Relaxed crystal structures

BeNH (P4/nmm), relaxed in optB86b-vdW:
{"group": "P4/nmm", "origin": 2, "cell": {"a": 3.076, "c": 4.56}, "sites": [["Be", "2a", 0.75, 0.25, 0], ["N", "2c", 0.25, 0.25, 0.1787], ["H", "2c", 0.25, 0.25, 0.4031]]}

BeSiN2 (Pna21), relaxed in optB86b-vdW:
{"group": "Pna2_1", "cell": {"a": 4.989, "b": 5.76, "c": 4.692}, "sites": [["Be", "4a", 0.0831, 0.6253, 0], ["Si", "4a", 0.0855, 0.1251, -0.0005], ["N", "4a", 0.0798, 0.123, 0.3748], ["N", "4a", 0.0837, 0.6271, 0.3782]]}

Be(CN)2 (P42nm), relaxed in optB86b-vdW:
{"group": "P4_2nm", "cell": {"a": 5.341, "c": 5.365}, "sites": [["Be", "2a", 0, 0, 0], ["C", "4c", 0.1928, 0.1928, 0.1939], ["N", "4c", 0.3178, 0.3178, 0.3199]]}

Be(NO3)2 (I-42d), relaxed in optB86b-vdW:
{"group": "I-42d", "cell": {"a": 7.368, "c": 13.842}, "sites": [["Be", "4a", 0, 0, 0], ["N", "8d", -0.0117, 0.25, 0.125], ["O", "8d", 0.1535, 0.25, 0.125], ["O", "16e", -0.107, 0.1481, 0.0688]]}

BeNF7 (Cmc21), relaxed in optB86b-vdW:
{"group": "Cmc2_1", "cell": {"a": 6.773, "b": 13.164, "c": 4.993}, "sites": [["Be", "4a", 0, 0.0699, 0.3146], ["N", "4a", 0, 0.3497, 0.3534], ["F", "4a", 0, 0.0291, 0.005], ["F", "8b", 0.192, 0.1286, 0.3572], ["F", "4a", 0, 0.2932, 0.1351], ["F", "4a", 0, 0.2914, 0.5681], ["F", "8b", 0.1603, 0.4089, 0.3558]]}

BeNF7 (Cmc21), relaxed in r2SCAN+rVV10:
{"group": "Cmc2_1", "cell": {"a": 6.645, "b": 13.043, "c": 4.942}, "sites": [["Be", "4a", 0, 0.0707, 0.3146], ["N", "4a", 0, 0.3488, 0.3512], ["F", "4a", 0, 0.0275, 0.0076], ["F", "8b", 0.1936, 0.1296, 0.3546], ["F", "4a", 0, 0.2924, 0.133], ["F", "4a", 0, 0.2907, 0.5662], ["F", "8b", 0.1615, 0.4079, 0.3534]]}

Be(NH2)2 (I-42d), relaxed in optB86b-vdW:
{"group": "I-42d", "cell": {"a": 4.972, "c": 8.022}, "sites": [["Be", "4a", 0, 0, 0], ["N", "8d", 0.1471, 0.25, 0.125], ["H", "16e", 0.2763, 0.3485, 0.0453]]}

BeNF7 (R3m), relaxed in optB86b-vdW:
{"group": "R3m", "cell": {"a": 7.097, "c": 8.414}, "sites": [["N", "3a", 0, 0, 0], ["F", "3a", 0, 0, 0.1562], ["F", "9b", -0.102, 0.102, -0.0552], ["Be", "3a", 0, 0, 0.4801], ["F", "9b", -0.1203, 0.1203, 0.4811]]}

Li4BeN2 (Immm), relaxed in optB86b-vdW:
{"group": "Immm", "cell": {"a": 3.445, "b": 5.054, "c": 9.284}, "sites": [["Be", "2a", 0, 0, 0], ["N", "4i", 0, 0, 0.1659], ["Li", "8l", 0, 0.2755, 0.3256]]}

Li4ZnN2 (Immm), relaxed in optB86b-vdW:
{"group": "Immm", "cell": {"a": 3.471, "b": 5.099, "c": 10.344}, "sites": [["Zn", "2a", 0, 0, 0], ["N", "4i", 0, 0, 0.1769], ["Li", "8l", 0, 0.2766, 0.318]]}

BeP2N4 (R-3), relaxed in optB86b-vdW:
{"group": "R-3", "cell": {"a": 12.752, "c": 8.378}, "sites": [["Be", "18f", 0.1931, 0.9813, 0.75], ["P", "18f", 0.1958, 0.9858, 0.4172], ["P", "18f", 0.1942, 0.9811, 0.0828], ["N", "18f", 0.2046, 0.1231, 0.7486], ["N", "18f", 0.3371, 0.0008, 0.7493], ["N", "18f", 0.1181, 0.9055, 0.9245], ["N", "18f", 0.1219, 0.9101, 0.5756]]}
